Relaxed crystal structures

ZnGeSiO5 (R3m), relaxed in r2SCAN:
{"group": "R3m", "cell": {"a": 5.406, "c": 12.094}, "sites": [["Zn", "3a", 0, 0, 0], ["Ge", "3a", 0, 0, 0.2837], ["Si", "3a", 0, 0, 0.7242], ["O", "3a", 0, 0, 0.1457], ["O", "3a", 0, 0, 0.854], ["O", "9b", 0.1719, 0.8281, 0.3398]]}

ZnGeSiO5 (Pnnm), relaxed in r2SCAN:
{"group": "Pnnm", "cell": {"a": 7.974, "b": 8.247, "c": 5.693}, "sites": [["Ge", "4e", 0, 0, 0.2375], ["Zn", "4g", 0.3624, 0.1315, 0.5], ["Si", "4g", 0.2315, 0.2519, 0], ["O", "4g", 0.4098, 0.3766, 0.5], ["O", "4g", 0.4179, 0.3655, 0], ["O", "4g", 0.1029, 0.3949, 0], ["O", "8h", 0.2064, 0.1347, 0.2307]]}

ZnGeSiO5 (P2/c), relaxed in r2SCAN:
{"group": "P2/c", "cell": {"a": 8.005, "b": 5.398, "c": 11.959, "beta": 112.49}, "sites": [["Zn", "2e", 0, 0.2551, 0.25], ["Zn", "2e", 0, 0.7521, 0.25], ["Si", "4g", 0.297, 0.5372, 0.9935], ["Ge", "4g", 0.2896, 0.0378, 0.1389], ["O", "2b", 0.5, 0.5, 0], ["O", "2f", 0.5, 0.979, 0.25], ["O", "4g", 0.2645, 0.3437, 0.0876], ["O", "4g", 0.1523, 0.5057, 0.3576], ["O", "4g", 0.2655, 0.823, 0.025], ["O", "4g", 0.1213, 1.0022, 0.1942]]}

ZnGeSiO5 (P-1), relaxed in r2SCAN:
{"group": "P-1", "cell": {"a": 5.137, "b": 5.317, "c": 6.891, "alpha": 106.13, "beta": 106.52, "gamma": 101.62}, "sites": [["Ge", "1e", 0.5, 0.5, 0], ["Ge", "1h", 0.5, 0.5, 0.5], ["Si", "2i", 0.8198, 0.1553, 0.26], ["Zn", "2i", 0.2137, 0.8377, 0.24], ["O", "2i", 0.1348, 0.2915, 0.4394], ["O", "2i", 0.8184, 0.8365, 0.1513], ["O", "2i", 0.7423, 0.288, 0.0726], ["O", "2i", 0.5817, 0.1616, 0.3768], ["O", "2i", 0.3888, 0.5478, 0.2363]]}

ZnGeSiO5 (C2/c), relaxed in r2SCAN:
{"group": "C2/c", "cell": {"a": 7.067, "b": 7.955, "c": 6.94, "beta": 118.52}, "sites": [["Zn", "4e", 0, 0.3112, 0.25], ["Ge", "4a", 0, 0, 0], ["Si", "4e", 0, 0.6511, 0.25], ["O", "4e", 0, 0.0726, 0.25], ["O", "8f", 0.0191, 0.2339, 0.567], ["O", "8f", 0.1946, 0.4884, 0.8572]]}

ZnGeSiO5 (Pc), relaxed in r2SCAN:
{"group": "Pc", "cell": {"a": 7.991, "b": 5.406, "c": 11.981, "beta": 112.05}, "sites": [["Zn", "2a", 0.0004, 0.2504, 0.2512], ["Zn", "2a", 0, 0.7503, 0.25], ["Si", "2a", 0.2925, 0.5335, 0.9943], ["Ge", "2a", 0.2987, 0.0358, 0.1446], ["Ge", "2a", 0.7057, 0.4603, -0.0048], ["Si", "2a", 0.7124, 0.9625, 0.8509], ["O", "2a", 0.4843, 0.4869, 0.9828], ["O", "2a", 0.512, 0.9919, 0.2527], ["O", "2a", 0.2704, 0.3404, 0.0921], ["O", "2a", 0.7399, 0.6779, 0.899], ["O", "2a", 0.1329, 0.5029, 0.3644], ["O", "2a", 0.857, 0.4989, 0.6407], ["O", "2a", 0.2738, 0.8191, 0.032], ["O", "2a", 0.7448, 0.1576, 0.9604], ["O", "2a", 0.1369, -0.0008, 0.2061], ["O", "2a", 0.8616, 1.0017, 0.7921]]}

ZnGeSiO5 (R3), relaxed in r2SCAN:
{"group": "R3", "cell": {"a": 4.914, "c": 25.776}, "sites": [["Ge", "3a", 0, 0, 0.708], ["Zn", "3a", 0, 0, 0.3486], ["Ge", "3a", 0, 0, 0.458], ["Zn", "3a", 0, 0, 0.1155], ["Si", "3a", 0, 0, 0.8493], ["Si", "3a", 0, 0, 0.9735], ["O", "3a", 0, 0, 0.9115], ["O", "9b", 0.714, 0.0517, -0.006], ["O", "9b", 0.3556, 0.9837, 0.0775], ["O", "9b", 0.6429, 0.0019, 0.1631]]}

ZnGeSiO5 (Pnma), relaxed in r2SCAN:
{"group": "Pnma", "cell": {"a": 7.148, "b": 6.273, "c": 7.508}, "sites": [["Zn", "4a", 0, 0, 0], ["Ge", "4c", 0.1444, 0.25, 0.28], ["Si", "4c", 0.3808, 0.25, 0.8784], ["O", "4c", 0.0687, 0.25, 0.5062], ["O", "4c", 0.1963, 0.25, 0.0085], ["O", "4c", 0.3935, 0.25, 0.3415], ["O", "8d", 0.1294, 0.5453, 0.2443]]}

ZnGeSiO5 (C2/c), relaxed in r2SCAN:
{"group": "C2/c", "cell": {"a": 7.442, "b": 7.616, "c": 7.066, "beta": 121.9}, "sites": [["Zn", "4d", 0.25, 0.25, 0.5], ["Ge", "4a", 0, 0, 0], ["Si", "4e", 0, 0.6334, 0.25], ["O", "4e", 0, 0.0923, 0.25], ["O", "8f", 0.0247, 0.239, 0.5803], ["O", "8f", 0.2023, 0.4989, 0.8615]]}

ZnGeSiO5 (Pcca), relaxed in r2SCAN:
{"group": "Pcca", "cell": {"a": 4.871, "b": 4.742, "c": 15.696}, "sites": [["Ge", "4d", 0.25, 0, 0.0509], ["Zn", "4e", 0.25, 0.5, 0.9112], ["Si", "4e", 0.25, 0.5, 0.1914], ["O", "4c", 0, 0.6275, 0.25], ["O", "8f", 0.56, 0.2084, 0.0368], ["O", "8f", 0.1028, 0.2569, 0.1345]]}

ZnGeSiO5 (P1), relaxed in r2SCAN:
{"group": "P1", "cell": {"a": 4.954, "b": 4.967, "c": 42.655, "alpha": 90.86, "beta": 86.17, "gamma": 119.28}, "sites": [["Zn", "1a", 0.331, 0.667, 0.007], ["Zn", "1a", 0.7459, 0.4846, 0.9753], ["Zn", "1a", 0.9337, -0.0178, 0.1117], ["Zn", "1a", 0.2751, 0.6406, 0.0892], ["Zn", "1a", 0.525, 0.302, 0.2199], ["Zn", "1a", 0.8715, -0.037, 0.1975], ["Zn", "1a", 0.1132, 0.6244, 0.3285], ["Zn", "1a", 0.4635, 0.284, 0.3057], ["Zn", "1a", 0.7366, 0.0004, 0.4355], ["Zn", "1a", 0.0431, 0.6122, 0.4167], ["Ge", "1a", 0.9689, -0.0128, 0.0431], ["Ge", "1a", 0.6269, 0.3119, 0.0484], ["Ge", "1a", 0.5721, 0.3052, 0.151], ["Ge", "1a", 0.2327, 0.6395, 0.1578], ["Ge", "1a", 0.1635, 0.6253, 0.2594], ["Ge", "1a", 0.824, -0.0403, 0.2661], ["Ge", "1a", 0.7454, -0.0573, 0.3677], ["Ge", "1a", 0.4059, 0.2821, 0.3743], ["Ge", "1a", 0.3973, 0.3981, 0.4707], ["Ge", "1a", 0.608, 0.9278, 0.9348], ["Si", "1a", 0.3654, 0.8819, 0.5126], ["Si", "1a", 0.8752, 0.9834, 0.5537], ["Si", "1a", 0.3649, 0.447, 0.5967], ["Si", "1a", 0.2901, 0.9188, 0.639], ["Si", "1a", 0.7849, 0.96, 0.6814], ["Si", "1a", 0.2884, 0.4204, 0.7235], ["Si", "1a", 0.208, 0.8886, 0.7659], ["Si", "1a", 0.7027, 0.9296, 0.8083], ["Si", "1a", 0.2038, 0.3959, 0.8507], ["Si", "1a", 0.0899, 0.8537, 0.8926], ["O", "1a", 0.3259, 0.2885, 0.0216], ["O", "1a", 0.683, 0.0354, 0.0222], ["O", "1a", 0.9367, 0.6485, 0.0185], ["O", "1a", 0.2668, 0.0025, 0.0708], ["O", "1a", 0.9237, 0.2746, 0.0709], ["O", "1a", 0.6626, 0.6568, 0.0699], ["O", "1a", 0.9331, 0.6152, 0.1296], ["O", "1a", 0.2822, 0.3556, 0.1294], ["O", "1a", 0.5433, 0.9615, 0.1296], ["O", "1a", 0.8714, 0.3293, 0.1791], ["O", "1a", 0.5231, 0.5899, 0.1792], ["O", "1a", 0.2611, -0.0168, 0.1789], ["O", "1a", 0.5248, 0.9346, 0.2378], ["O", "1a", 0.8739, 0.6757, 0.2377], ["O", "1a", 0.1353, 0.2819, 0.238], ["O", "1a", 0.4627, 0.6503, 0.2875], ["O", "1a", 0.1141, 0.9101, 0.2877], ["O", "1a", 0.8521, 0.3035, 0.2871], ["O", "1a", 0.1048, 0.2537, 0.3463], ["O", "1a", 0.4628, 0.0025, 0.3459], ["O", "1a", 0.7213, 0.6006, 0.3463], ["O", "1a", 0.052, -0.0301, 0.3953], ["O", "1a", 0.6903, 0.2264, 0.3976], ["O", "1a", 0.4307, 0.6275, 0.3942], ["O", "1a", 0.0947, 0.3544, 0.4496], ["O", "1a", 0.7494, 0.656, 0.4518], ["O", "1a", 0.4285, 0.0607, 0.478], ["O", "1a", 0.3405, 0.5482, 0.5065], ["O", "1a", 0.0572, 0.8653, 0.5291], ["O", "1a", 0.6514, 0.0669, 0.5347], ["O", "1a", 0.1072, 0.2909, 0.5712], ["O", "1a", 0.6822, 0.7092, 0.5792], ["O", "1a", 0.4244, 0.1869, 0.6119], ["O", "1a", 0.2437, 0.6009, 0.6237], ["O", "1a", -0.0419, 0.8623, 0.6537], ["O", "1a", 0.5318, 0.0245, 0.6661], ["O", "1a", 0.0334, 0.2712, 0.6975], ["O", "1a", 0.6143, 0.6811, 0.707], ["O", "1a", 0.3399, 0.1554, 0.7388], ["O", "1a", 0.1647, 0.5721, 0.7505], ["O", "1a", -0.1246, 0.8294, 0.7808], ["O", "1a", 0.4514, -0.0036, 0.7929], ["O", "1a", -0.0468, 0.2389, 0.8244], ["O", "1a", 0.5299, 0.6522, 0.834], ["O", "1a", 0.2594, 0.1389, 0.8674], ["O", "1a", 0.0691, 0.5499, 0.8764], ["O", "1a", 0.7431, 0.7944, 0.9027], ["O", "1a", 0.2743, -0.0669, 0.9245], ["O", "1a", -0.1248, 0.2776, 0.9484], ["O", "1a", 0.4966, 0.6557, 0.9657]]}

ZnGeSiO5 (C2/c), relaxed in r2SCAN+rVV10:
{"group": "C2/c", "cell": {"a": 7.039, "b": 7.952, "c": 6.921, "beta": 118.47}, "sites": [["Zn", "4e", 0, 0.3109, 0.25], ["Ge", "4a", 0, 0, 0], ["Si", "4e", 0, 0.651, 0.25], ["O", "4e", 0, 0.0723, 0.25], ["O", "8f", 0.0198, 0.2342, 0.5668], ["O", "8f", 0.1948, 0.4887, 0.858]]}

ZnGeSiO5 (P2/c), relaxed in r2SCAN+rVV10:
{"group": "P2/c", "cell": {"a": 7.999, "b": 5.355, "c": 11.833, "beta": 112.27}, "sites": [["Zn", "2e", 0, 0.2547, 0.25], ["Zn", "2e", 0, 0.752, 0.25], ["Si", "4g", 0.2979, 0.5444, 0.9938], ["Ge", "4g", 0.2905, 0.0456, 0.1387], ["O", "2b", 0.5, 0.5, 0], ["O", "2f", 0.5, 0.9803, 0.25], ["O", "4g", 0.2653, 0.358, 0.0923], ["O", "4g", 0.1532, 0.5056, 0.3579], ["O", "4g", 0.2683, 0.8364, 0.0209], ["O", "4g", 0.1204, 0.0018, 0.1923]]}

ZnGeSiO5 (P21), relaxed in r2SCAN:
{"group": "P2_1", "cell": {"a": 6.798, "b": 5.094, "c": 12.707, "beta": 95.09}, "sites": [["Zn", "2a", 0.0134, 0, 0.0749], ["Zn", "2a", 0.4795, 0.5019, 0.9213], ["Ge", "2a", 0.274, 0.4983, 0.1341], ["Ge", "2a", 0.3814, 0.5017, 0.5294], ["Si", "2a", 0.0905, 0.6221, 0.3354], ["Si", "2a", 0.1651, 0.6212, 0.7233], ["O", "2a", 0.008, 0.9165, 0.3163], ["O", "2a", 0.0534, 0.6216, 0.0703], ["O", "2a", 0.0824, 0.9149, 0.7], ["O", "2a", 0.1606, 0.5918, 0.4598], ["O", "2a", 0.2205, 0.5792, 0.8488], ["O", "2a", 0.2725, 0.1567, 0.1175], ["O", "2a", 0.2814, 0.5801, 0.2683], ["O", "2a", 0.3614, 0.571, 0.6621], ["O", "2a", 0.4149, 0.1649, 0.5133], ["O", "2a", 0.4729, 0.6223, 0.0715]]}

ZnGeSiO5 (P21), relaxed in r2SCAN+rVV10:
{"group": "P2_1", "cell": {"a": 6.745, "b": 5.04, "c": 12.593, "beta": 95.47}, "sites": [["Zn", "2a", 0.0141, -0.0016, 0.0746], ["Zn", "2a", 0.4783, 0.5, 0.9219], ["Ge", "2a", 0.2763, 0.4958, 0.1374], ["Ge", "2a", 0.3821, 0.5022, 0.5311], ["Si", "2a", 0.089, 0.6342, 0.3377], ["Si", "2a", 0.1664, 0.6336, 0.7239], ["O", "2a", 0.0138, 0.9355, 0.3178], ["O", "2a", 0.0525, 0.6166, 0.0726], ["O", "2a", 0.0915, 0.9343, 0.6996], ["O", "2a", 0.1575, 0.5998, 0.4636], ["O", "2a", 0.2189, 0.5883, 0.8506], ["O", "2a", 0.2745, 0.151, 0.1207], ["O", "2a", 0.2828, 0.5812, 0.2725], ["O", "2a", 0.3658, 0.5721, 0.6653], ["O", "2a", 0.4117, 0.1617, 0.5132], ["O", "2a", 0.4773, 0.6167, 0.0741]]}
